Relaxed point defects in TiTeSe3Na4 (P21)

Each is one defect in a periodic cell, named by the atoms that it adds and removes. Nearby atoms may have rearranged, and its site needn't be the most stable one. Unless it was free, the lattice is the bulk crystal's, which may come from another functional.

Ti in place of one Se atom (Na24Se17Te6Ti7, charge +2), loosely relaxed in r2SCAN+rVV10:
54
Lattice="-0.6112 -8.1121 7.1727 8.0751 -8.1121 -0.6527 7.4639 8.1121 6.5201" pbc="T T T"
Na 8.552 -7.438 1.095
Na 4.202 -0.809 1.278
Ti 2.279 -4.056 1.658
Na 5.214 -6.079 1.979
Se 4.338 -3.423 2.699
Se 6.975 -0.583 2.985
Se 6.793 -8.525 3.108
Se 9.178 -4.884 3.079
Se 0.64 -4.472 3.406
Ti 3.448 2.267 3.374
Na 9.832 -1.78 3.527
Se 3.094 -7.418 3.834
Na 2.035 -1.87 4.271
Ti 5.184 -0.081 4.539
Na 6.787 -11.289 4.611
Na 8.565 1.373 4.634
Na 6.651 -3.293 4.701
Ti 5.142 -8.097 4.842
Na 8.583 -7.083 4.909
Na 3.393 -4.73 5.274
Na 0.62 -6.844 5.407
Na 11.25 -3.879 5.388
Te 5.538 2.287 5.518
Se 12.922 -1.637 5.61
Se 4.681 -10.027 6.098
Se 4.438 -1.737 6.053
Te 6.057 -6.036 6.236
Te 6.156 -13.99 6.286
Te 8.852 -2.122 6.637
Te 8.854 -10.217 6.793
Se 10.145 2.148 6.842
Te 8.895 6.113 6.774
Se 10.253 -6.03 6.946
Na 14.395 -2.699 7.764
Na 11.352 -0.754 7.84
Na 11.459 -8.859 7.904
Se 2.48 -6.319 8.074
Ti 9.786 -12.256 8.203
Na 6.239 -11.111 8.223
Ti 9.68 -4.114 8.22
Na 6.242 -2.599 8.243
Na 8.204 -7.47 8.273
Na 12.767 -5.947 8.547
Na 8.191 0.842 8.459
Na 5.613 -5.852 9.216
Se 11.716 -3.37 9.18
Se 8.038 -4.384 9.967
Se 3.781 -3.524 9.961
Se 6.13 -0.281 10.204
Se 10.579 -7.377 10.378
Na 9.599 -1.929 11.022
Ti 12.651 -7.922 11.376
Na 10.897 -4.726 11.781
Na 6.193 -2.972 11.785

Ti in place of one Se atom (Na24Se17Te6Ti7, charge +4), loosely relaxed in r2SCAN+rVV10:
54
Lattice="-0.6112 -8.1121 7.1727 8.0751 -8.1121 -0.6527 7.4639 8.1121 6.5201" pbc="T T T"
Na 8.933 -7.189 1.177
Ti 2.399 -4.005 1.548
Na 5.5 -5.933 2.171
Se 8.855 -4.419 2.65
Se 4.389 -3.328 2.554
Se 6.845 -8.407 3.032
Se 6.881 -0.373 3.064
Se 0.78 -4.45 3.278
Na 9.459 -1.921 3.81
Se 3.233 0.736 3.786
Se 3.208 -7.333 3.886
Na 2.16 -1.875 4.331
Na 6.885 -11.155 4.487
Na 11.513 -4.769 4.549
Na 6.793 -3.31 4.572
Na 8.533 1.436 4.624
Na 8.713 -6.785 4.657
Ti 5.234 -0.035 4.797
Ti 5.272 -8.012 4.876
Na 6.951 4.448 4.912
Na 3.569 -4.642 5.164
Na 0.927 -6.513 5.4
Ti 11.682 0.289 5.37
Se 12.474 -2.048 5.593
Se 4.715 -1.994 5.983
Se 4.814 -9.948 6.141
Te 6.148 -5.963 6.275
Te 6.065 1.895 6.457
Te 8.877 -10.1 6.627
Se 10.57 2.088 6.741
Te 8.893 6.126 6.674
Se 10.26 -5.846 6.914
Te 8.984 -1.786 6.863
Na 11.372 -8.524 7.142
Se 2.404 -5.714 7.622
Na 14.438 -2.711 7.693
Na 6.378 -3.089 7.999
Ti 9.915 -11.915 8.175
Ti 9.828 -3.954 8.233
Na 6.391 -10.715 8.338
Na 8.094 -7.248 8.263
Na 11.62 -0.858 8.333
Na 8.397 0.915 8.323
Na 3.503 -8.732 8.403
Na 12.834 -5.892 8.615
Na 4.876 -5.893 9.288
Se 11.874 -3.415 9.31
Se 4.021 -2.944 9.825
Se 8.175 -4.37 9.938
Se 10.294 -7.773 10.231
Ti 12.353 -9.031 10.685
Na 9.726 -1.878 11.061
Na 11.173 -4.513 11.811
Te 13.538 -6.834 11.856

Ti in place of one Se atom (Na24Se17Te6Ti7, charge +3, atomic moments summing to 0.7 μB), loosely relaxed in r2SCAN+rVV10:
54
Lattice="-0.6112 -8.1121 7.1727 8.0751 -8.1121 -0.6527 7.4639 8.1121 6.5201" pbc="T T T"
Na 8.865 -7.182 1.107
Ti 2.416 -4.034 1.55
Na 5.485 -5.987 2.053
Se 4.422 -3.371 2.555
Se 8.837 -4.405 2.65
Se 6.87 -8.436 3.061
Se 6.873 -0.358 3.059
Se 0.798 -4.484 3.3
Na 9.527 -1.859 3.714
Se 3.218 0.744 3.766
Se 3.218 -7.381 3.857
Na 2.141 -1.879 4.314
Na 6.884 -11.245 4.535
Na 11.536 -4.696 4.533
Na 8.702 -6.747 4.62
Na 6.806 -3.295 4.588
Na 8.535 1.473 4.593
Ti 5.215 -0.02 4.788
Ti 5.28 -8.023 4.878
Na 6.931 4.513 4.939
Na 3.545 -4.675 5.134
Na 0.888 -6.62 5.384
Ti 11.69 0.221 5.404
Se 12.652 -2.05 5.638
Se 4.69 -1.983 5.975
Se 4.823 -9.959 6.147
Te 6.135 -5.963 6.273
Te 6.038 1.901 6.45
Te 8.874 -10.083 6.634
Se 10.49 2.098 6.723
Te 8.918 6.125 6.701
Te 9.033 -1.755 6.815
Se 10.229 -5.805 6.857
Na 11.373 -8.499 7.184
Se 2.372 -5.728 7.595
Na 14.474 -2.747 7.737
Na 6.354 -2.92 8.056
Ti 9.899 -11.929 8.165
Ti 9.812 -3.942 8.21
Na 8.106 -7.233 8.26
Na 11.683 -0.929 8.322
Na 8.368 0.918 8.321
Na 6.385 -10.733 8.35
Na 3.511 -8.744 8.416
Na 12.832 -5.984 8.723
Na 4.872 -5.857 9.262
Se 11.854 -3.471 9.333
Se 8.119 -4.328 9.896
Se 3.953 -2.982 9.852
Se 10.353 -7.646 10.188
Ti 12.364 -8.958 10.656
Na 9.744 -1.922 11.076
Na 11.196 -4.591 11.833
Te 13.534 -6.768 12.082

Ti in place of one Se atom (Na24Se17Te6Ti7, charge +1, atomic moments summing to 2.1 μB), loosely relaxed in r2SCAN+rVV10:
54
Lattice="-0.6112 -8.1121 7.1727 8.0751 -8.1121 -0.6527 7.4639 8.1121 6.5201" pbc="T T T"
Na 8.599 -7.394 1.11
Na 4.184 -0.773 1.329
Ti 2.273 -4.067 1.651
Na 5.22 -6.086 1.966
Se 4.336 -3.455 2.671
Se 9.099 -4.732 3.005
Se 6.979 -0.573 2.966
Se 6.783 -8.53 3.081
Se 0.641 -4.465 3.407
Na 9.791 -1.745 3.517
Ti 3.514 2.055 3.581
Se 3.097 -7.41 3.835
Na 2.112 -1.843 4.312
Na 6.764 -11.313 4.594
Ti 5.173 -0.06 4.564
Na 8.497 1.363 4.644
Na 6.686 -3.239 4.664
Ti 5.154 -8.086 4.832
Na 8.649 -7.007 4.778
Na 3.434 -4.702 5.341
Na 11.209 -3.896 5.306
Na 0.644 -6.828 5.446
Se 12.888 -1.639 5.601
Te 5.6 2.263 5.789
Se 4.491 -1.84 6.042
Se 4.698 -10.002 6.119
Te 6.105 -6.039 6.196
Te 6.134 -14.009 6.289
Te 8.856 -2.094 6.66
Te 8.862 -10.288 6.764
Se 10.134 2.127 6.839
Te 8.892 6.104 6.76
Se 10.198 -6.007 6.942
Na 14.388 -2.719 7.743
Na 11.471 -8.875 7.834
Na 11.368 -0.755 7.861
Se 2.451 -6.253 8.003
Ti 9.859 -12.238 8.24
Na 8.165 -7.494 8.22
Ti 9.67 -4.091 8.228
Na 6.23 -2.605 8.248
Na 6.257 -11.087 8.265
Na 8.139 0.863 8.435
Na 12.769 -5.97 8.456
Na 5.527 -5.869 9.194
Se 11.725 -3.392 9.201
Se 8.022 -4.389 9.969
Se 3.806 -3.485 9.962
Se 6.152 -0.293 10.23
Se 10.581 -7.376 10.342
Na 9.591 -1.921 11.027
Ti 12.643 -7.927 11.363
Na 10.879 -4.744 11.781
Na 6.149 -3.035 11.806

Ti in place of one Te atom (Na24Se18Te5Ti7, charge -1, atomic moments summing to 2.3 μB), loosely relaxed in r2SCAN+rVV10:
54
Lattice="-0.6112 -8.1121 7.1727 8.0751 -8.1121 -0.6527 7.4639 8.1121 6.5201" pbc="T T T"
Na 8.743 -7.244 1.121
Na 3.921 -0.765 1.264
Ti 2.239 -4.005 1.667
Na 5.33 -5.893 2.001
Se 8.765 -4.326 2.731
Se 4.289 -3.308 2.788
Se 6.924 -0.236 2.886
Se 6.855 -8.392 3.107
Se 0.53 -4.484 3.395
Se 2.971 0.687 3.597
Se 3.18 -7.405 3.795
Na 10.127 -1.879 3.93
Na 11.58 -4.798 4.281
Na 2.089 -1.89 4.473
Ti 5.113 0.01 4.491
Na 6.758 -3.034 4.62
Na 6.802 -11.262 4.713
Na 8.789 -6.714 4.689
Na 8.399 1.421 4.751
Ti 5.231 -7.988 4.851
Na 3.429 -4.815 5.131
Na 0.545 -6.861 5.303
Se 12.773 -2.055 5.479
Se 4.739 -9.87 6.19
Te 6.198 -5.897 6.214
Te 6.038 -14.16 6.254
Se 4.726 -1.579 6.314
Te 8.897 -9.996 6.734
Te 8.868 -2.018 6.733
Ti 4.944 0.932 6.741
Te 8.806 6.142 6.685
Se 10.905 -5.996 6.843
Se 10.173 2.162 6.879
Se 2.112 -5.834 7.422
Na 14.372 -2.614 7.779
Na 11.505 -0.735 7.787
Ti 9.764 -12.065 8.122
Na 11.436 -8.898 8.158
Ti 9.929 -4.036 8.196
Na 6.382 -2.803 8.32
Na 6.318 -10.721 8.376
Na 8.333 -7.095 8.384
Na 8.236 0.76 8.411
Na 4.714 -5.996 8.954
Na 13.02 -5.819 9.231
Se 11.886 -3.277 9.383
Se 3.78 -3.422 9.786
Se 8.186 -4.42 9.951
Se 6.161 -0.363 10.196
Se 10.56 -7.432 10.449
Na 9.651 -1.913 10.988
Ti 12.622 -8.168 11.423
Na 6.227 -3.102 11.684
Na 10.816 -4.773 11.767

Ti in place of one Na atom (Na23Se18Te6Ti7, charge +3), relaxed in r2SCAN+rVV10:
54
Lattice="-0.6112 -8.1121 7.1727 8.0751 -8.1121 -0.6527 7.4639 8.1121 6.5201" pbc="T T T"
Na 8.764 -7.234 1.198
Na 4.041 -0.722 1.319
Ti 2.28 -4.033 1.634
Na 5.376 -5.948 2.033
Se 8.612 -4.406 2.713
Se 4.236 -3.318 2.829
Se 6.889 -8.487 3.161
Se 0.609 -4.528 3.335
Se 6.8 -0.395 3.302
Se 3.152 -7.578 3.755
Na 9.896 -1.943 3.795
Se 3.168 0.873 3.803
Na 2.056 -1.79 4.386
Na 6.83 -11.366 4.638
Na 8.622 -6.665 4.746
Na 6.567 -3.171 4.702
Na 8.669 1.384 4.7
Na 11.45 -4.64 4.759
Ti 5.206 -8.104 4.857
Ti 5.176 0.312 4.926
Na 3.287 -4.944 5.027
Na 0.631 -7.007 5.287
Se 12.75 -1.965 5.423
Se 4.808 -10.02 6.184
Te 6.179 2.342 6.188
Te 5.977 -5.981 6.313
Se 4.594 -1.39 6.572
Te 8.976 -2.474 6.661
Te 8.91 6.162 6.713
Te 8.948 -9.801 6.903
Se 10.336 2.171 6.871
Se 10.567 -6.437 7.05
Se 2.045 -5.748 7.459
Na 14.423 -2.628 7.676
Na 11.466 -0.807 7.766
Ti 11.416 -8.813 8.016
Ti 9.584 -12.043 8.154
Na 6.366 -3.029 8.219
Na 8.21 0.753 8.231
Ti 9.912 -4.349 8.254
Na 7.914 -7.2 8.435
Na 6.215 -10.723 8.494
Na 13.275 -5.812 8.513
Na 4.539 -5.872 9.165
Se 11.865 -3.471 9.221
Se 3.554 -3.088 9.75
Se 5.784 -0.465 9.869
Se 8.231 -4.536 9.964
Se 10.51 -7.636 10.187
Na 9.797 -2.076 11.048
Ti 12.576 -8.202 11.285
Na 10.994 -4.839 11.729
Na 6.304 -3.171 11.808
Te 13.561 -6.217 12.637

Ti in place of one Na atom (Na23Se18Te6Ti7, charge +2, atomic moments summing to 0.9 μB), loosely relaxed in r2SCAN+rVV10:
54
Lattice="-0.6112 -8.1121 7.1727 8.0751 -8.1121 -0.6527 7.4639 8.1121 6.5201" pbc="T T T"
Na 8.766 -7.222 1.2
Na 4.039 -0.728 1.334
Ti 2.279 -4.035 1.632
Na 5.397 -5.947 2
Se 8.608 -4.406 2.7
Se 4.252 -3.343 2.799
Se 6.863 -8.471 3.142
Se 0.618 -4.514 3.344
Se 6.784 -0.401 3.266
Se 3.134 -7.566 3.754
Na 9.9 -1.964 3.802
Se 3.15 0.865 3.785
Na 2.166 -1.8 4.484
Na 6.853 -11.354 4.667
Na 6.557 -3.137 4.71
Na 8.645 1.381 4.672
Ti 5.192 -8.096 4.849
Na 8.646 -6.687 4.751
Na 11.458 -4.65 4.769
Ti 5.152 0.26 4.924
Na 3.302 -4.93 5.039
Na 0.602 -6.995 5.281
Se 12.769 -1.961 5.439
Se 4.792 -10.009 6.179
Te 6.168 2.309 6.19
Te 5.981 -5.99 6.305
Se 4.596 -1.466 6.482
Te 8.967 -2.42 6.661
Te 8.91 6.156 6.708
Te 8.942 -9.845 6.855
Se 10.315 2.166 6.866
Se 10.531 -6.363 7.079
Se 2.052 -5.759 7.452
Na 14.427 -2.632 7.683
Na 11.461 -0.801 7.76
Ti 9.609 -12.04 8.148
Ti 11.468 -8.832 8.15
Ti 9.903 -4.306 8.247
Na 6.354 -2.962 8.21
Na 8.176 0.748 8.215
Na 7.949 -7.221 8.418
Na 6.251 -10.709 8.461
Na 13.247 -5.796 8.493
Na 4.546 -5.889 9.174
Se 11.864 -3.448 9.239
Se 3.584 -3.15 9.804
Se 5.845 -0.422 9.884
Se 8.207 -4.511 9.956
Se 10.463 -7.63 10.249
Na 9.786 -2.072 11.039
Ti 12.561 -8.208 11.262
Na 10.981 -4.865 11.71
Na 6.287 -3.189 11.812
Te 13.549 -6.216 12.629

One Na vacancy (Na47Se36Te12Ti12, charge -1), relaxed in r2SCAN+rVV10:
107
Lattice="8.6863 8.1121 -7.8254 8.6863 -8.1121 -7.8254 -15.539 0 -5.8674" pbc="T T T"
Na 2.587 0.852 -19.653
Na -0.843 2.187 -18.816
Se 0.572 -0.362 -17.77
Se 4.966 0.649 -17.696
Se -3.087 0.706 -17.059
Na 3.963 -1.904 -16.981
Ti 7.018 0.021 -16.676
Na 0.538 -3.205 -16.207
Na 2.408 1.342 -16.198
Ti -1.058 0.039 -16.013
Na -2.804 -4.762 -15.672
Na -2.797 3.375 -15.641
Se 6.515 -1.876 -15.345
Te 7.897 2.043 -15.188
Te 10.7 -1.971 -14.752
Se -1.552 -1.866 -14.708
Te -0.17 2.08 -14.581
Se 12.106 2.204 -14.616
Te 2.572 -1.986 -14.062
Se 4.007 2.211 -13.995
Na 13.333 -0.692 -13.692
Te -5.469 -1.915 -13.46
Se -4.144 -5.835 -13.392
Te -5.368 6.2 -13.431
Se -4.052 2.23 -13.319
Na 8.131 -2.694 -13.138
Na 5.242 -0.684 -13.066
Na 9.995 0.866 -13.138
Ti 3.547 -4 -12.653
Ti 3.5 4.106 -12.679
Na -0.077 -3.128 -12.557
Na 1.902 0.835 -12.495
Na 0.011 5.418 -12.472
Na -2.798 -0.745 -12.352
Se 13.632 -3.351 -12.285
Na 6.567 2.175 -12.312
Ti -4.595 -3.979 -12.03
Ti -4.526 4.145 -12.009
Na -7.983 5.425 -11.858
Na -8.028 -2.687 -11.844
Na -6.139 0.877 -11.839
Na -1.515 2.16 -11.656
Se 9.959 -4.413 -11.578
Se 5.59 -3.336 -11.635
Se 9.961 3.695 -11.563
Se 5.529 4.768 -11.626
Se 8.047 -0.352 -11.238
Se -2.581 -3.376 -10.976
Na -9.563 2.173 -11.02
Se -2.504 4.771 -10.951
Se 1.977 -4.401 -10.854
Se 1.87 3.666 -10.929
Se -0.054 -0.407 -10.603
Se 4.374 0.712 -10.557
Na 11.42 -1.89 -10.49
Se 0.051 7.641 -10.49
Se -6.241 -4.43 -10.281
Se -10.601 -3.337 -10.304
Se -6.18 3.715 -10.266
Se -8.107 -0.355 -9.962
Na 3.335 -1.88 -9.855
Se -3.716 0.691 -9.88
Na 3.269 6.241 -9.874
Na 8.025 -3.198 -9.653
Na 9.884 1.332 -9.646
Na 8.045 4.937 -9.647
Ti 6.4 0.056 -9.499
Na -4.728 -1.932 -9.191
Na 4.674 -4.753 -9.147
Na -0.113 -3.268 -9.069
Na 4.666 3.369 -9.143
Na 1.783 -6.754 -8.991
Na 1.772 1.328 -9.032
Na -0.074 4.901 -9.006
Ti -1.678 0.018 -8.849
Na -3.373 -4.85 -8.575
Na -3.409 3.347 -8.476
Na -8.137 -3.184 -8.351
Na -6.291 1.349 -8.365
Se 5.897 -1.851 -8.196
Ti -9.747 0.061 -8.215
Se 5.901 6.245 -8.196
Te 7.289 -6.046 -8.054
Te 7.296 2.093 -8.064
Se -2.172 -1.886 -7.536
Te -0.789 2.056 -7.407
Te 1.996 -1.989 -6.944
Se -10.25 -1.814 -6.872
Te -8.891 2.084 -6.771
Se 3.394 2.207 -6.822
Te -6.093 -1.952 -6.254
Se -4.702 2.194 -6.137
Na 4.632 -0.698 -5.867
Ti 2.91 -4.003 -5.489
Ti 2.912 4.108 -5.501
Na -0.571 -2.733 -5.328
Na 1.302 0.86 -5.323
Na -3.448 -0.689 -5.223
Na -11.176 -0.071 -4.636
Na -6.9 0.944 -4.613
Na -2.116 2.165 -4.497
Se -0.652 -0.365 -3.431
Se 3.755 0.71 -3.4
Na 2.73 -1.871 -2.671
Se -4.317 0.705 -2.724
Na 1.166 1.345 -1.863
Ti -2.291 0.043 -1.675
